Relaxed structures from a DFT study of Si2H6 adsorbed on bare RuAl(110)

They can include metastable forms and reference structures, such as a clean host or a free molecule. Learned potentials proposed many of the starting structures, and made any amorphous part.

A slab (Al32H6Ru32Si2), relaxed in r2SCAN+rVV10 with the first 32 atoms held:
72
Lattice="11.9071 0 0 -5.9535 8.4196 0 0 0 27" pbc="T T F"
Al 1.488 0 5
Al 4.465 0 5
Al 7.442 0 5
Al 10.419 0 5
Ru 0 2.105 5
Ru 2.977 2.105 5
Ru 5.954 2.105 5
Ru 8.93 2.105 5
Al -1.488 4.21 5
Al 1.488 4.21 5
Al 4.465 4.21 5
Al 7.442 4.21 5
Ru -2.977 6.315 5
Ru 0 6.315 5
Ru 2.977 6.315 5
Ru 5.954 6.315 5
Ru 0 0 7.105
Ru 2.977 0 7.105
Ru 5.954 0 7.105
Ru 8.93 0 7.105
Al -1.488 2.105 7.105
Al 1.488 2.105 7.105
Al 4.465 2.105 7.105
Al 7.442 2.105 7.105
Ru -2.977 4.21 7.105
Ru 0 4.21 7.105
Ru 2.977 4.21 7.105
Ru 5.954 4.21 7.105
Al -4.465 6.315 7.105
Al -1.488 6.315 7.105
Al 1.488 6.315 7.105
Al 4.465 6.315 7.105
Al 1.491 0.003 9.215
Al 10.396 0.005 9.176
Ru 0.007 2.1 9.196
Ru 2.973 2.1 9.196
Ru 5.96 2.11 9.197
Ru 8.921 2.112 9.198
Al -1.467 4.208 9.176
Al 1.49 4.215 9.188
Al 4.446 4.21 9.174
Al 7.438 4.213 9.213
Ru -2.983 6.313 9.217
Ru 0.006 6.312 9.187
Ru 2.971 6.316 9.185
Ru 5.959 6.32 9.216
Al -1.467 8.418 9.175
Al 1.488 8.416 9.185
Al 1.493 2.139 11.285
Al 4.47 2.114 11.264
Al 7.432 2.077 11.296
Al 10.416 2.104 11.27
Ru 0.012 4.222 11.316
Ru 2.966 4.229 11.314
Al -4.464 6.32 11.312
Al -1.49 6.32 11.272
Al 1.492 6.31 11.299
Al 4.466 6.321 11.259
Ru 0.02 8.394 11.312
Ru 2.959 8.408 11.315
Ru 3.012 0.017 11.393
Ru 11.872 0.022 11.392
Ru -2.945 4.19 11.389
Ru 5.92 4.203 11.392
H 4.46 0.337 12.353
H -1.516 4.508 12.364
H 4.493 4.557 12.363
H 4.488 8.095 12.362
Si 1.489 0.04 13.073
Si 7.438 4.174 13.072
H 1.49 0.085 14.569
H 7.44 4.21 14.569

A slab (Al32H6Ru32Si2), relaxed in r2SCAN+rVV10 with the first 32 atoms held:
72
Lattice="11.9071 0 0 -5.9535 8.4196 0 0 0 27" pbc="T T F"
Al 1.488 0 5
Al 4.465 0 5
Al 7.442 0 5
Al 10.419 0 5
Ru 0 2.105 5
Ru 2.977 2.105 5
Ru 5.954 2.105 5
Ru 8.93 2.105 5
Al -1.488 4.21 5
Al 1.488 4.21 5
Al 4.465 4.21 5
Al 7.442 4.21 5
Ru -2.977 6.315 5
Ru 0 6.315 5
Ru 2.977 6.315 5
Ru 5.954 6.315 5
Ru 0 0 7.105
Ru 2.977 0 7.105
Ru 5.954 0 7.105
Ru 8.93 0 7.105
Al -1.488 2.105 7.105
Al 1.488 2.105 7.105
Al 4.465 2.105 7.105
Al 7.442 2.105 7.105
Ru -2.977 4.21 7.105
Ru 0 4.21 7.105
Ru 2.977 4.21 7.105
Ru 5.954 4.21 7.105
Al -4.465 6.315 7.105
Al -1.488 6.315 7.105
Al 1.488 6.315 7.105
Al 4.465 6.315 7.105
Ru -0.039 6.32 9.147
Ru 5.983 6.309 9.149
Al 1.491 0.014 9.187
Al 4.451 0.016 9.2
Al 7.455 -0.001 9.208
Ru 0.002 2.11 9.216
Ru 2.975 2.133 9.214
Ru 5.959 2.097 9.201
Ru 8.934 2.083 9.209
Al -1.515 4.203 9.185
Al 1.486 4.212 9.238
Al 4.484 4.205 9.205
Al 7.454 4.191 9.194
Ru -2.975 6.321 9.179
Ru 2.98 6.305 9.187
Al 4.464 8.41 9.229
Al 1.345 6.327 11.128
Al 4.597 6.296 11.149
Ru 0.045 0.003 11.327
Ru 5.952 0.043 11.281
Al 4.426 2.086 11.293
Al 7.504 2.065 11.309
Al 10.401 2.064 11.263
Al 1.506 2.15 11.303
Ru -2.976 4.21 11.327
Ru 5.999 4.156 11.325
Al 7.444 6.285 11.267
Al -1.496 6.355 11.284
Ru -3.023 8.41 11.287
Ru -0.047 4.219 11.425
Ru 2.993 4.34 11.524
Ru 2.965 8.241 11.5
H 10.427 0.431 12.313
H 4.476 3.8 12.341
H -1.484 3.785 12.364
Si 2.938 6.416 13.138
Si 1.386 4.382 13.214
H 1.548 6.063 13.876
H 3.807 6.308 14.343
H 1.369 3.897 14.624

A slab (Al32H6Ru32Si2), relaxed in r2SCAN+rVV10 with the first 32 atoms held:
72
Lattice="11.9071 0 0 -5.9535 8.4196 0 0 0 27" pbc="T T F"
Al 1.488 0 5
Al 4.465 0 5
Al 7.442 0 5
Al 10.419 0 5
Ru 0 2.105 5
Ru 2.977 2.105 5
Ru 5.954 2.105 5
Ru 8.93 2.105 5
Al -1.488 4.21 5
Al 1.488 4.21 5
Al 4.465 4.21 5
Al 7.442 4.21 5
Ru -2.977 6.315 5
Ru 0 6.315 5
Ru 2.977 6.315 5
Ru 5.954 6.315 5
Ru 0 0 7.105
Ru 2.977 0 7.105
Ru 5.954 0 7.105
Ru 8.93 0 7.105
Al -1.488 2.105 7.105
Al 1.488 2.105 7.105
Al 4.465 2.105 7.105
Al 7.442 2.105 7.105
Ru -2.977 4.21 7.105
Ru 0 4.21 7.105
Ru 2.977 4.21 7.105
Ru 5.954 4.21 7.105
Al -4.465 6.315 7.105
Al -1.488 6.315 7.105
Al 1.488 6.315 7.105
Al 4.465 6.315 7.105
Al 7.462 0.003 9.174
Al 10.419 0.005 9.185
Ru -0.004 2.104 9.186
Ru 2.985 2.107 9.218
Ru 5.946 2.104 9.218
Ru 8.935 2.107 9.186
Al -1.488 4.206 9.185
Al 1.469 4.208 9.174
Al 4.465 4.212 9.215
Al 7.462 4.213 9.177
Ru -2.969 6.32 9.196
Ru -0.006 6.319 9.196
Ru 2.983 6.312 9.196
Ru 5.946 6.311 9.196
Al -4.484 8.418 9.177
Al -1.488 8.419 9.215
Al 1.489 6.316 11.249
Ru -0.013 0.023 11.314
Ru 8.944 0.019 11.311
Al -1.488 2.106 11.298
Al 1.493 2.115 11.274
Al 4.465 2.106 11.321
Al 7.438 2.098 11.274
Ru -2.962 4.189 11.314
Ru -0.013 4.194 11.311
Al -4.465 6.316 11.268
Al -1.49 6.281 11.287
Al 4.468 6.351 11.288
Ru 2.939 4.234 11.395
Ru 5.983 4.226 11.39
Ru -3.006 8.406 11.39
Ru 0.038 8.398 11.396
H 1.513 0.307 12.36
H 7.417 3.906 12.36
H 1.498 4.565 12.362
H 1.479 8.068 12.363
Si 4.466 4.257 13.073
Si -1.489 8.374 13.074
H 4.469 4.308 14.57
H -1.49 8.322 14.57

A slab (Al32H6Ru32Si2), relaxed in r2SCAN+rVV10 with the first 32 atoms held:
72
Lattice="11.9071 0 0 -5.9535 8.4196 0 0 0 27" pbc="T T F"
Al 1.488 0 5
Al 4.465 0 5
Al 7.442 0 5
Al 10.419 0 5
Ru 0 2.105 5
Ru 2.977 2.105 5
Ru 5.954 2.105 5
Ru 8.93 2.105 5
Al -1.488 4.21 5
Al 1.488 4.21 5
Al 4.465 4.21 5
Al 7.442 4.21 5
Ru -2.977 6.315 5
Ru 0 6.315 5
Ru 2.977 6.315 5
Ru 5.954 6.315 5
Ru 0 0 7.105
Ru 2.977 0 7.105
Ru 5.954 0 7.105
Ru 8.93 0 7.105
Al -1.488 2.105 7.105
Al 1.488 2.105 7.105
Al 4.465 2.105 7.105
Al 7.442 2.105 7.105
Ru -2.977 4.21 7.105
Ru 0 4.21 7.105
Ru 2.977 4.21 7.105
Ru 5.954 4.21 7.105
Al -4.465 6.315 7.105
Al -1.488 6.315 7.105
Al 1.488 6.315 7.105
Al 4.465 6.315 7.105
Al 1.486 0.005 9.21
Al 4.453 0.007 9.197
Al 7.452 0.016 9.22
Al 10.419 0.01 9.227
Ru 0 2.112 9.209
Ru 2.969 2.106 9.195
Ru 5.948 2.107 9.192
Ru 8.933 2.11 9.184
Al -1.485 4.22 9.191
Al 1.499 4.22 9.227
Al 4.444 4.202 9.2
Al 7.446 4.199 9.197
Ru -2.977 6.314 9.184
Ru -0.008 6.328 9.173
Ru 2.969 6.324 9.181
Ru 5.983 6.306 9.155
Al 4.559 6.303 11.116
Al -1.504 2.137 11.236
Al 1.417 6.371 11.242
Ru 5.915 0.045 11.278
Al 1.5 2.133 11.251
Al 4.399 2.115 11.291
Al 7.476 2.087 11.285
Ru -2.962 4.228 11.285
Ru -0.021 4.228 11.322
Ru 5.944 4.152 11.273
Al -1.489 6.338 11.282
Al 7.428 6.278 11.278
Ru -3.002 8.404 11.332
Ru 2.974 8.355 11.389
Ru 2.988 4.319 11.458
Ru 5.956 8.389 11.478
H 10.466 0.566 12.281
H 1.501 3.782 12.313
H 1.471 0.45 12.367
Si 3.183 6.082 13.147
Si 5.307 7.219 13.528
H 6.25 6.226 14.139
H 2.309 6.187 14.353
H 4.964 8.178 14.618

A slab (Al32H6Ru32Si2), relaxed in r2SCAN+rVV10 with the first 32 atoms held:
72
Lattice="11.9071 0 0 -5.9535 8.4196 0 0 0 27" pbc="T T F"
Al 1.488 0 5
Al 4.465 0 5
Al 7.442 0 5
Al 10.419 0 5
Ru 0 2.105 5
Ru 2.977 2.105 5
Ru 5.954 2.105 5
Ru 8.93 2.105 5
Al -1.488 4.21 5
Al 1.488 4.21 5
Al 4.465 4.21 5
Al 7.442 4.21 5
Ru -2.977 6.315 5
Ru 0 6.315 5
Ru 2.977 6.315 5
Ru 5.954 6.315 5
Ru 0 0 7.105
Ru 2.977 0 7.105
Ru 5.954 0 7.105
Ru 8.93 0 7.105
Al -1.488 2.105 7.105
Al 1.488 2.105 7.105
Al 4.465 2.105 7.105
Al 7.442 2.105 7.105
Ru -2.977 4.21 7.105
Ru 0 4.21 7.105
Ru 2.977 4.21 7.105
Ru 5.954 4.21 7.105
Al -4.465 6.315 7.105
Al -1.488 6.315 7.105
Al 1.488 6.315 7.105
Al 4.465 6.315 7.105
Ru -2.953 6.307 9.137
Ru -0.022 6.321 9.136
Al 4.449 0.018 9.153
Al 7.441 0.016 9.228
Al 10.428 0.006 9.249
Ru 0.007 2.105 9.245
Ru 2.978 2.119 9.226
Ru 5.948 2.107 9.223
Ru 8.93 2.11 9.236
Al -1.48 4.2 9.171
Al 1.503 4.217 9.226
Al 4.466 4.221 9.25
Al 7.429 4.204 9.202
Ru 2.935 6.326 9.154
Ru 5.997 6.322 9.162
Al 1.488 0.012 9.252
Al 4.456 6.298 11.01
Al -1.495 6.242 11.226
Al -4.286 6.301 11.168
Al 1.301 6.329 11.176
Ru 3.077 0.024 11.327
Ru 5.802 0.015 11.261
Al 10.426 1.956 11.339
Al 4.453 2.276 11.319
Ru -0.059 4.138 11.272
Ru 8.983 4.13 11.256
Al 7.4 2.045 11.381
Al 1.548 2.132 11.351
Ru 2.869 4.343 11.504
Ru 6.085 4.265 11.465
Ru 6.021 8.242 11.527
Ru 2.909 8.338 11.489
H 1.61 0.428 12.335
H 6.303 3.435 12.86
H 2.498 3.474 12.852
H 8.743 0.586 12.965
Si 5.906 6.132 12.95
Si 2.992 6.389 12.961
H 5.938 6.174 14.439
H 2.972 6.426 14.448

A slab (Al32H6Ru32Si2), relaxed in r2SCAN+rVV10 with the first 32 atoms held:
72
Lattice="11.9071 0 0 -5.9535 8.4196 0 0 0 27" pbc="T T F"
Al 1.488 0 5
Al 4.465 0 5
Al 7.442 0 5
Al 10.419 0 5
Ru 0 2.105 5
Ru 2.977 2.105 5
Ru 5.954 2.105 5
Ru 8.93 2.105 5
Al -1.488 4.21 5
Al 1.488 4.21 5
Al 4.465 4.21 5
Al 7.442 4.21 5
Ru -2.977 6.315 5
Ru 0 6.315 5
Ru 2.977 6.315 5
Ru 5.954 6.315 5
Ru 0 0 7.105
Ru 2.977 0 7.105
Ru 5.954 0 7.105
Ru 8.93 0 7.105
Al -1.488 2.105 7.105
Al 1.488 2.105 7.105
Al 4.465 2.105 7.105
Al 7.442 2.105 7.105
Ru -2.977 4.21 7.105
Ru 0 4.21 7.105
Ru 2.977 4.21 7.105
Ru 5.954 4.21 7.105
Al -4.465 6.315 7.105
Al -1.488 6.315 7.105
Al 1.488 6.315 7.105
Al 4.465 6.315 7.105
Al 1.492 0.003 9.181
Al 10.414 0.007 9.178
Ru -0.003 2.107 9.202
Ru 2.977 2.119 9.199
Ru 5.96 2.101 9.192
Ru 8.928 2.104 9.19
Al -1.511 4.212 9.193
Al 1.486 4.202 9.225
Al 4.486 4.204 9.23
Al 7.443 4.21 9.196
Ru -2.982 6.317 9.193
Ru 0.004 6.307 9.198
Ru 2.975 6.3 9.184
Ru 5.96 6.319 9.181
Al -1.492 8.403 9.187
Al 1.495 8.418 9.175
Al 4.479 1.945 11.197
Al 4.468 6.382 11.189
Ru -0.002 0.03 11.268
Ru 8.912 0.03 11.271
Al 1.498 2.098 11.281
Al 7.426 2.131 11.288
Al 10.403 2.114 11.281
Ru 8.911 4.225 11.34
Al -1.487 6.32 11.292
Al 1.521 6.288 11.271
Al 7.415 6.311 11.311
Ru -3.008 8.377 11.28
Ru 0.053 8.373 11.271
Ru -0.005 4.208 11.419
Ru 5.936 4.249 11.436
Ru 2.996 4.19 11.493
H 4.526 3.432 12.181
H -1.471 3.921 12.359
Si 1.461 4.232 13.332
Si 4.339 4.911 13.343
H 4.261 6.295 13.922
H 1.432 3.088 14.3
H 1.388 5.417 14.252
H 4.684 4.033 14.494

A slab (Al32H6Ru32Si2), relaxed in r2SCAN+rVV10 with the first 32 atoms held:
72
Lattice="11.9071 0 0 -5.9535 8.4196 0 0 0 27" pbc="T T F"
Al 1.488 0 5
Al 4.465 0 5
Al 7.442 0 5
Al 10.419 0 5
Ru 0 2.105 5
Ru 2.977 2.105 5
Ru 5.954 2.105 5
Ru 8.93 2.105 5
Al -1.488 4.21 5
Al 1.488 4.21 5
Al 4.465 4.21 5
Al 7.442 4.21 5
Ru -2.977 6.315 5
Ru 0 6.315 5
Ru 2.977 6.315 5
Ru 5.954 6.315 5
Ru 0 0 7.105
Ru 2.977 0 7.105
Ru 5.954 0 7.105
Ru 8.93 0 7.105
Al -1.488 2.105 7.105
Al 1.488 2.105 7.105
Al 4.465 2.105 7.105
Al 7.442 2.105 7.105
Ru -2.977 4.21 7.105
Ru 0 4.21 7.105
Ru 2.977 4.21 7.105
Ru 5.954 4.21 7.105
Al -4.465 6.315 7.105
Al -1.488 6.315 7.105
Al 1.488 6.315 7.105
Al 4.465 6.315 7.105
Al 1.47 0.001 9.176
Al 4.464 0 9.215
Al 7.46 0.004 9.175
Al 10.419 0.005 9.185
Ru -0.003 2.105 9.185
Ru 2.985 2.109 9.218
Ru 5.943 2.105 9.219
Ru 8.934 2.105 9.185
Al -1.488 4.208 9.183
Al 1.469 4.21 9.174
Al 4.465 4.217 9.216
Al 7.462 4.21 9.177
Ru -2.969 6.319 9.197
Ru -0.008 6.319 9.197
Ru 2.982 6.313 9.195
Ru 5.948 6.311 9.196
Al 1.487 6.317 11.249
Ru -0.011 0.025 11.313
Ru 8.943 0.021 11.31
Al -1.485 2.104 11.297
Al 1.496 2.119 11.274
Al 4.464 2.11 11.328
Al 7.435 2.104 11.282
Ru -0.016 4.194 11.309
Ru 8.948 4.183 11.311
Al -4.463 6.323 11.259
Al -1.494 6.282 11.291
Al 4.467 6.355 11.28
Ru 2.941 4.237 11.396
Ru 5.984 4.229 11.392
Ru -3.008 8.408 11.392
Ru 0.035 8.398 11.395
H 1.515 0.323 12.362
H 7.436 4.538 12.35
H 1.498 4.56 12.361
H 1.477 8.086 12.362
Si 4.464 4.269 13.076
Si -1.493 8.366 13.075
H 4.47 4.402 14.567
H -1.489 8.317 14.571

A slab (Al32H6Ru32Si2), relaxed in rev-vdW-DF2 with the first 32 atoms held:
72
Lattice="11.9714 0 0 -5.9857 8.465 0 0 0 27.1458" pbc="T T F"
Al 1.496 0 5.027
Al 4.489 0 5.027
Al 7.482 0 5.027
Al 10.475 0 5.027
Ru 0 2.116 5.027
Ru 2.993 2.116 5.027
Ru 5.986 2.116 5.027
Ru 8.978 2.116 5.027
Al -1.496 4.233 5.027
Al 1.496 4.233 5.027
Al 4.489 4.233 5.027
Al 7.482 4.233 5.027
Ru -2.993 6.349 5.027
Ru 0 6.349 5.027
Ru 2.993 6.349 5.027
Ru 5.986 6.349 5.027
Ru 0 0 7.143
Ru 2.993 0 7.143
Ru 5.986 0 7.143
Ru 8.978 0 7.143
Al -1.496 2.116 7.143
Al 1.496 2.116 7.143
Al 4.489 2.116 7.143
Al 7.482 2.116 7.143
Ru -2.993 4.233 7.143
Ru 0 4.233 7.143
Ru 2.993 4.233 7.143
Ru 5.986 4.233 7.143
Al -4.489 6.349 7.143
Al -1.496 6.349 7.143
Al 1.496 6.349 7.143
Al 4.489 6.349 7.143
Al 1.481 0 9.224
Al 7.499 0.004 9.223
Al 10.475 0.004 9.232
Ru -0.005 2.116 9.232
Ru 8.984 2.117 9.232
Al -1.496 4.232 9.23
Al 1.479 4.233 9.222
Al 7.499 4.233 9.225
Ru 2.999 6.344 9.241
Ru 5.979 6.343 9.242
Ru -2.984 6.356 9.244
Ru -0.008 6.356 9.243
Al 4.488 0.001 9.267
Ru 3 2.12 9.262
Ru 5.977 2.116 9.263
Al 4.489 4.238 9.268
Al 1.507 2.13 11.344
Al -4.487 6.358 11.327
Al 1.496 6.351 11.314
Ru -0.003 0.024 11.358
Ru 8.983 0.025 11.355
Al -1.492 2.115 11.391
Al 4.488 2.12 11.379
Al 7.472 2.117 11.356
Ru -0.009 4.214 11.355
Ru 8.989 4.204 11.356
Ru 6.016 4.25 11.449
Al -1.501 6.303 11.364
Al 4.49 6.401 11.355
Ru -3.024 8.452 11.45
Ru 2.956 4.257 11.454
Ru 0.036 8.446 11.452
H 1.52 0.301 12.437
H 1.503 4.572 12.433
H 7.478 4.551 12.422
H 1.487 8.142 12.435
Si 4.488 4.287 13.146
Si -1.499 8.416 13.146
H 4.493 4.407 14.65
H -1.494 8.376 14.653

A slab (Al32H6Ru32Si2), relaxed in vdW-DF2 with the first 32 atoms held:
72
Lattice="12.2309 0 0 -6.1155 8.6486 0 0 0 27.7344" pbc="T T F"
Al 1.528 0 5.136
Al 4.586 0 5.136
Al 7.644 0 5.136
Al 10.702 0 5.136
Ru 0 2.162 5.136
Ru 3.058 2.162 5.136
Ru 6.116 2.162 5.136
Ru 9.173 2.162 5.136
Al -1.529 4.324 5.136
Al 1.529 4.324 5.136
Al 4.586 4.324 5.136
Al 7.644 4.324 5.136
Ru -3.058 6.487 5.136
Ru 0 6.487 5.136
Ru 3.058 6.487 5.136
Ru 6.116 6.487 5.136
Ru 0 0 7.298
Ru 3.058 0 7.298
Ru 6.116 0 7.298
Ru 9.173 0 7.298
Al -1.528 2.162 7.298
Al 1.529 2.162 7.298
Al 4.586 2.162 7.298
Al 7.644 2.162 7.298
Ru -3.058 4.324 7.298
Ru 0 4.324 7.298
Ru 3.058 4.324 7.298
Ru 6.116 4.324 7.298
Al -4.586 6.487 7.298
Al -1.528 6.487 7.298
Al 1.529 6.487 7.298
Al 4.586 6.487 7.298
Al 1.511 0 9.417
Al 7.663 0.008 9.415
Al 10.703 0.006 9.434
Ru -0.002 2.162 9.427
Ru 9.177 2.164 9.426
Al -1.528 4.325 9.431
Al 1.509 4.326 9.414
Al 7.663 4.325 9.419
Ru -3.049 6.497 9.443
Ru -0.008 6.499 9.444
Ru 3.063 6.481 9.441
Ru 6.109 6.477 9.441
Al 4.586 0 9.479
Ru 3.065 2.167 9.463
Ru 6.104 2.162 9.462
Al 4.586 4.334 9.48
Al 1.528 6.489 11.526
Ru 0.005 0.023 11.61
Ru 9.173 0.036 11.605
Al -1.522 2.16 11.63
Al 1.544 2.19 11.572
Al 4.585 2.168 11.605
Al 7.627 2.162 11.592
Ru -0.007 4.299 11.604
Ru 9.18 4.285 11.608
Al -1.536 6.427 11.595
Al -4.585 6.507 11.55
Al 4.587 6.558 11.584
Ru 6.139 4.342 11.723
Ru 3.026 4.351 11.729
Ru -3.084 8.635 11.723
Ru 0.031 8.628 11.729
H 7.649 4.814 12.635
H 1.56 0.48 12.66
H 1.53 4.854 12.651
H 1.527 8.131 12.651
Si 4.583 4.407 13.442
Si -1.536 8.574 13.439
H 4.591 4.595 14.931
H -1.53 8.522 14.939

A slab (Al32H6Ru32Si2), relaxed in RPBE with the first 32 atoms held:
72
Lattice="12.0857 0 0 -6.0428 8.5458 0 0 0 27.405" pbc="T T F"
Al 1.51 0 5.075
Al 4.532 0 5.075
Al 7.554 0 5.075
Al 10.575 0 5.075
Ru 0 2.137 5.075
Ru 3.022 2.137 5.075
Ru 6.043 2.137 5.075
Ru 9.064 2.137 5.075
Al -1.51 4.273 5.075
Al 1.51 4.273 5.075
Al 4.532 4.273 5.075
Al 7.554 4.273 5.075
Ru -3.022 6.41 5.075
Ru 0 6.41 5.075
Ru 3.022 6.41 5.075
Ru 6.043 6.41 5.075
Ru 0 0 7.212
Ru 3.022 0 7.212
Ru 6.043 0 7.212
Ru 9.064 0 7.212
Al -1.51 2.137 7.212
Al 1.51 2.137 7.212
Al 4.532 2.137 7.212
Al 7.554 2.137 7.212
Ru -3.022 4.273 7.212
Ru 0 4.273 7.212
Ru 3.022 4.273 7.212
Ru 6.043 4.273 7.212
Al -4.532 6.41 7.212
Al -1.51 6.41 7.212
Al 1.51 6.41 7.212
Al 4.532 6.41 7.212
Al 1.494 0 9.313
Al 7.571 0.004 9.313
Al 10.576 0.004 9.326
Ru -0.003 2.137 9.316
Ru 3.031 2.141 9.35
Ru 9.068 2.137 9.316
Al -1.511 4.272 9.324
Al 1.492 4.274 9.312
Al 7.572 4.273 9.315
Ru -3.013 6.416 9.329
Ru -0.008 6.417 9.329
Ru 3.027 6.406 9.327
Ru 6.037 6.404 9.328
Al 4.531 0 9.354
Ru 6.031 2.136 9.35
Al 4.532 4.279 9.355
Al 7.543 2.137 11.448
Al 1.522 2.151 11.438
Al -4.53 6.419 11.424
Al 1.51 6.412 11.413
Al 4.533 6.457 11.449
Ru -0.001 0.023 11.476
Ru 9.067 0.023 11.473
Al -1.507 2.135 11.465
Al 4.532 2.141 11.493
Ru 9.073 4.245 11.474
Ru -0.007 4.256 11.472
Al -1.516 6.37 11.459
Ru 2.985 4.3 11.566
Ru 6.073 4.293 11.562
Ru -3.052 8.534 11.562
Ru 0.035 8.525 11.566
H 1.546 0.325 12.537
H 1.528 4.615 12.536
H 7.538 4.602 12.525
H 1.492 8.218 12.538
Si 4.531 4.335 13.262
Si -1.515 8.489 13.261
H 4.536 4.46 14.768
H -1.511 8.44 14.771
